Relaxed structures from a DFT study of SiMe3F adsorbed on Si0.5Ge0.5(100)-(2×1), with one H on each dimer atom

They can include metastable forms and reference structures, such as a clean host or a free molecule. Learned potentials proposed many of the starting structures, and made any amorphous part.

A slab (C3FGe28H33Si29), relaxed in r2SCAN+rVV10 with the first 32 atoms held:
94
Lattice="11.0667 0 0 0 11.0667 0 0 0 32" pbc="T T F"
H 3.598 0.842 5.015
H 9.121 0.841 5.006
H 4.704 1.916 5.021
H 10.257 1.954 5.036
H 0.807 3.582 5.037
H 6.372 3.599 5.017
H 1.93 4.685 5.029
H 7.483 4.721 5.046
H 9.133 6.326 5.044
H 3.584 6.371 5
H 4.724 7.489 5.036
H 10.237 7.505 5.044
H 0.831 9.102 5.049
H 6.342 9.119 5.042
H 1.928 10.234 5.017
H 7.467 10.225 5.018
Ge 2.767 0 5.959
Ge 8.3 0 5.959
Si 0 2.767 5.959
Ge 5.533 2.767 5.959
Ge 2.767 5.533 5.959
Si 8.3 5.533 5.959
Si 0 8.3 5.959
Si 5.533 8.3 5.959
Si 1.383 1.383 7.343
Ge 6.917 1.383 7.343
Si 4.15 4.15 7.343
Ge 9.683 4.15 7.343
Si 1.383 6.917 7.343
Si 6.917 6.917 7.343
Ge 4.15 9.683 7.343
Ge 9.683 9.683 7.343
Si 2.724 2.807 8.676
Si 0.051 5.513 8.704
Ge 5.532 5.533 8.72
Ge 2.753 8.277 8.741
Si 8.259 8.303 8.689
Si 5.549 11.047 8.715
Ge 11.065 0.045 8.759
Ge 8.332 2.741 8.786
Ge 4.119 1.386 9.986
Ge 9.667 6.901 9.988
Si 1.369 4.129 10.138
Si 6.932 4.162 10.058
Si 1.394 9.7 10.054
Si 9.717 1.401 10.227
Ge 4.157 6.914 10.221
Ge 6.906 9.667 10.168
Ge 5.532 2.781 11.367
Si 8.279 5.543 11.354
Ge 11.058 8.321 11.366
Si 2.768 11.056 11.351
Si 0.038 2.766 11.582
Ge 2.727 5.49 11.626
Si 5.534 8.302 11.632
Ge 8.344 11.062 11.631
Si 1.46 1.284 12.82
Si 6.983 6.838 12.835
Si 4.081 9.77 12.827
Ge 6.833 1.439 12.926
Ge 9.63 4.24 12.852
Ge 1.287 6.984 12.94
Si 9.782 9.613 12.906
Ge 4.223 4.077 12.959
Si 5.004 0.445 14.096
Ge 3.272 2.162 14.135
Si 6.064 5.08 14.113
Si 10.507 6.065 14.127
Ge 8.786 7.793 14.106
Ge 2.269 8.877 14.122
Si 0.512 10.59 14.07
Ge 7.775 3.326 14.159
H 5.351 0.031 15.488
H 5.734 5.504 15.505
H 10.798 5.688 15.537
H 8.362 8.159 15.538
H 0.168 11.005 15.465
H 2.862 2.457 15.583
H 8.185 2.985 15.603
H 2.681 8.552 15.566
F 2.506 5.282 15.703
H 1.275 2.857 17.179
H 0.05 4.128 17.198
Si 2.33 5.1 17.302
H 4.306 3.626 17.483
H 0.921 7.12 17.509
C 1.013 3.825 17.612
H 4.742 5.305 17.808
H 2.615 7.5 17.829
C 3.973 4.547 17.968
C 1.833 6.754 17.985
H 0.882 3.682 18.688
H 3.911 4.355 19.042
H 1.644 6.687 19.059

A slab (C3FGe28H33Si29), relaxed in r2SCAN+rVV10 with the first 32 atoms held:
94
Lattice="11.0667 0 0 0 11.0667 0 0 0 32" pbc="T T F"
H 3.598 0.842 5.015
H 9.121 0.841 5.006
H 4.704 1.916 5.021
H 10.257 1.954 5.036
H 0.807 3.582 5.037
H 6.372 3.599 5.017
H 1.93 4.685 5.029
H 7.483 4.721 5.046
H 9.133 6.326 5.044
H 3.584 6.371 5
H 4.724 7.489 5.036
H 10.237 7.505 5.044
H 0.831 9.102 5.049
H 6.342 9.119 5.042
H 1.928 10.234 5.017
H 7.467 10.225 5.018
Ge 2.767 0 5.959
Ge 8.3 0 5.959
Si 0 2.767 5.959
Ge 5.533 2.767 5.959
Ge 2.767 5.533 5.959
Si 8.3 5.533 5.959
Si 0 8.3 5.959
Si 5.533 8.3 5.959
Si 1.383 1.383 7.343
Ge 6.917 1.383 7.343
Si 4.15 4.15 7.343
Ge 9.683 4.15 7.343
Si 1.383 6.917 7.343
Si 6.917 6.917 7.343
Ge 4.15 9.683 7.343
Ge 9.683 9.683 7.343
Si 2.725 2.808 8.674
Si 0.051 5.513 8.702
Ge 5.533 5.534 8.722
Ge 2.754 8.277 8.742
Si 8.258 8.303 8.688
Si 5.549 11.046 8.714
Ge 11.065 0.044 8.76
Ge 8.332 2.741 8.787
Ge 4.119 1.385 9.983
Ge 9.666 6.901 9.985
Si 1.372 4.133 10.135
Si 6.932 4.162 10.06
Si 1.394 9.699 10.057
Si 9.715 1.398 10.228
Ge 4.161 6.918 10.224
Ge 6.903 9.664 10.168
Ge 5.53 2.778 11.367
Si 8.281 5.544 11.353
Ge 11.056 8.319 11.366
Si 2.769 11.057 11.351
Si 0.04 2.768 11.571
Ge 2.731 5.494 11.626
Si 5.536 8.304 11.643
Ge 8.337 11.056 11.63
Si 1.459 1.293 12.812
Ge 9.638 4.239 12.841
Si 6.992 6.837 12.844
Si 4.079 9.778 12.837
Ge 6.827 1.433 12.926
Ge 1.289 6.986 12.94
Si 9.777 9.607 12.906
Ge 4.226 4.079 12.958
Si 4.991 0.459 14.11
Ge 3.254 2.179 14.143
Ge 7.79 3.314 14.144
Si 6.082 5.062 14.104
Si 10.524 6.047 14.134
Ge 8.8 7.781 14.12
Ge 2.251 8.893 14.115
Si 0.5 10.604 14.057
H 5.342 0.043 15.501
H 5.784 5.455 15.509
H 10.848 5.638 15.53
H 8.373 8.151 15.55
H 0.159 11.015 15.452
H 2.814 2.506 15.577
H 8.197 2.976 15.59
H 2.629 8.599 15.572
F 3 5.791 15.712
H 5.443 7.004 17.168
H 4.183 8.239 17.208
Si 3.194 5.966 17.31
H 4.651 3.978 17.478
H 1.19 7.395 17.529
C 4.482 7.271 17.613
H 2.973 3.556 17.827
H 0.792 5.704 17.841
C 3.739 4.319 17.974
C 1.547 6.476 18
H 4.638 7.395 18.688
H 3.947 4.383 19.045
H 1.617 6.659 19.076

A slab (C3FGe28H33Si29), relaxed in r2SCAN+rVV10 with the first 32 atoms held:
94
Lattice="11.0667 0 0 0 11.0667 0 0 0 32" pbc="T T F"
H 3.598 0.842 5.015
H 9.121 0.841 5.006
H 4.704 1.916 5.021
H 10.257 1.954 5.036
H 0.807 3.582 5.037
H 6.372 3.599 5.017
H 1.93 4.685 5.029
H 7.483 4.721 5.046
H 9.133 6.326 5.044
H 3.584 6.371 5
H 4.724 7.489 5.036
H 10.237 7.505 5.044
H 0.831 9.102 5.049
H 6.342 9.119 5.042
H 1.928 10.234 5.017
H 7.467 10.225 5.018
Ge 2.767 0 5.959
Ge 8.3 0 5.959
Si 0 2.767 5.959
Ge 5.533 2.767 5.959
Ge 2.767 5.533 5.959
Si 8.3 5.533 5.959
Si 0 8.3 5.959
Si 5.533 8.3 5.959
Si 1.383 1.383 7.343
Ge 6.917 1.383 7.343
Si 4.15 4.15 7.343
Ge 9.683 4.15 7.343
Si 1.383 6.917 7.343
Si 6.917 6.917 7.343
Ge 4.15 9.683 7.343
Ge 9.683 9.683 7.343
Si 2.725 2.806 8.675
Si 0.05 5.514 8.703
Ge 5.534 5.534 8.72
Ge 2.753 8.279 8.741
Si 8.258 8.304 8.69
Si 5.55 11.047 8.716
Ge 11.063 0.045 8.759
Ge 8.332 2.739 8.786
Ge 4.12 1.385 9.986
Ge 9.666 6.902 9.988
Si 1.367 4.128 10.133
Si 6.933 4.161 10.057
Si 1.393 9.701 10.055
Si 9.71 1.392 10.229
Ge 4.166 6.923 10.219
Ge 6.908 9.668 10.173
Ge 5.542 2.771 11.367
Si 8.279 5.542 11.352
Ge 11.048 8.332 11.367
Si 2.767 11.056 11.352
Si 0.033 2.76 11.571
Ge 2.733 5.495 11.608
Si 5.539 8.307 11.643
Ge 8.338 11.057 11.649
Si 1.452 1.286 12.812
Ge 9.631 4.231 12.84
Si 6.992 6.835 12.843
Si 4.079 9.777 12.837
Ge 6.828 1.435 12.947
Ge 4.227 4.081 12.939
Ge 1.291 6.987 12.918
Si 9.778 9.608 12.928
Si 4.976 0.471 14.104
Ge 3.245 2.189 14.129
Si 6.067 5.075 14.111
Si 10.535 6.036 14.117
Ge 8.813 7.763 14.113
Ge 2.264 8.877 14.122
Si 0.511 10.595 14.073
Ge 7.781 3.324 14.158
H 5.28 0.075 15.507
H 5.723 5.489 15.505
H 10.872 5.639 15.517
H 0.184 11.019 15.466
H 2.819 2.527 15.568
H 8.204 2.999 15.599
H 8.409 8.081 15.557
H 2.665 8.536 15.568
F 8.057 10.869 15.728
H 6.824 8.427 17.155
H 5.602 9.697 17.256
Si 7.885 10.667 17.326
H 6.463 1.607 17.546
H 9.864 9.197 17.495
C 6.577 9.38 17.628
H 10.301 10.878 17.81
H 8.149 1.996 17.893
C 7.372 1.241 18.028
C 9.535 10.119 17.98
H 6.479 9.199 18.702
H 7.17 1.157 19.099
H 9.483 9.93 19.055

A slab (C3FGe28H33Si29), relaxed in r2SCAN+rVV10 with the first 32 atoms held:
94
Lattice="11.0667 0 0 0 11.0667 0 0 0 32" pbc="T T F"
H 3.598 0.842 5.015
H 9.121 0.841 5.006
H 4.704 1.916 5.021
H 10.257 1.954 5.036
H 0.807 3.582 5.037
H 6.372 3.599 5.017
H 1.93 4.685 5.029
H 7.483 4.721 5.046
H 9.133 6.326 5.044
H 3.584 6.371 5
H 4.724 7.489 5.036
H 10.237 7.505 5.044
H 0.831 9.102 5.049
H 6.342 9.119 5.042
H 1.928 10.234 5.017
H 7.467 10.225 5.018
Ge 2.767 0 5.959
Ge 8.3 0 5.959
Si 0 2.767 5.959
Ge 5.533 2.767 5.959
Ge 2.767 5.533 5.959
Si 8.3 5.533 5.959
Si 0 8.3 5.959
Si 5.533 8.3 5.959
Si 1.383 1.383 7.343
Ge 6.917 1.383 7.343
Si 4.15 4.15 7.343
Ge 9.683 4.15 7.343
Si 1.383 6.917 7.343
Si 6.917 6.917 7.343
Ge 4.15 9.683 7.343
Ge 9.683 9.683 7.343
Si 2.725 2.807 8.674
Si 0.05 5.513 8.702
Ge 5.533 5.535 8.722
Ge 2.755 8.278 8.743
Si 8.257 8.303 8.688
Si 5.549 11.045 8.714
Ge 11.065 0.045 8.761
Ge 8.332 2.742 8.787
Ge 4.117 1.382 9.983
Ge 9.663 6.899 9.985
Si 1.37 4.131 10.132
Si 6.935 4.166 10.061
Si 1.399 9.703 10.057
Si 9.715 1.399 10.227
Ge 4.165 6.922 10.224
Ge 6.9 9.661 10.17
Ge 5.535 2.774 11.358
Si 8.277 5.549 11.362
Ge 11.053 8.324 11.357
Si 2.773 11.056 11.36
Si 0.039 2.768 11.574
Ge 2.732 5.495 11.615
Ge 8.336 11.055 11.625
Si 5.535 8.304 11.655
Si 1.458 1.294 12.816
Ge 9.637 4.239 12.845
Ge 6.827 1.431 12.92
Ge 4.228 4.074 12.943
Si 6.989 6.84 12.86
Ge 1.285 6.988 12.926
Si 9.774 9.607 12.9
Si 4.082 9.776 12.852
Si 4.996 0.462 14.113
Ge 3.258 2.18 14.143
Ge 7.787 3.308 14.142
Si 6.08 5.055 14.103
Si 10.524 6.053 14.133
Ge 8.801 7.787 14.123
Ge 2.246 8.893 14.113
Si 0.494 10.603 14.055
H 5.358 0.07 15.505
H 5.756 5.41 15.511
H 10.866 5.654 15.531
H 0.152 11.009 15.451
H 2.831 2.526 15.58
H 8.189 2.97 15.588
H 8.398 8.172 15.552
H 2.594 8.577 15.572
F 5.346 8.105 15.728
H 4.098 5.602 17.098
H 2.861 6.861 17.056
Si 5.124 7.851 17.311
H 7.098 6.372 17.495
C 3.801 6.562 17.526
H 3.695 9.854 17.599
H 7.516 8.034 17.919
H 5.39 10.231 17.919
C 6.744 7.268 18.01
C 4.613 9.476 18.054
H 3.604 6.405 18.59
H 6.639 7.024 19.07
H 4.434 9.369 19.127
